Relaxed crystal structures

BaGaN (C2/m), relaxed in HSE06:
{"group": "C2/m", "cell": {"a": 7.713, "b": 4.347, "c": 8.767, "beta": 103.39}, "sites": [["Ba", "4i", 0.0818, 0, 0.3015], ["Ga", "4i", 0.3346, 0, 0.9992], ["N", "4i", 0.4211, 0, 0.4659]]}

BaGaN (Cmcm), relaxed in HSE06:
{"group": "Cmcm", "cell": {"a": 4.09, "b": 15.72, "c": 4.243}, "sites": [["Ba", "4c", 0, 0.333, 0.25], ["Ga", "4c", 0, 0.0466, 0.25], ["N", "4c", 0, 0.1623, 0.25]]}

SrMg2Ga2N4 (P4/m), relaxed in HSE06:
{"group": "P4/m", "cell": {"a": 8.314, "c": 3.327}, "sites": [["Sr", "1a", 0, 0, 0], ["Sr", "1d", 0.5, 0.5, 0.5], ["Ga", "4j", 0.2036, 0.3541, 0], ["Mg", "4k", 0.336, 0.1246, 0.5], ["N", "4j", 0.4196, 0.2421, 0], ["N", "4k", 0.1109, 0.2613, 0.5]]}
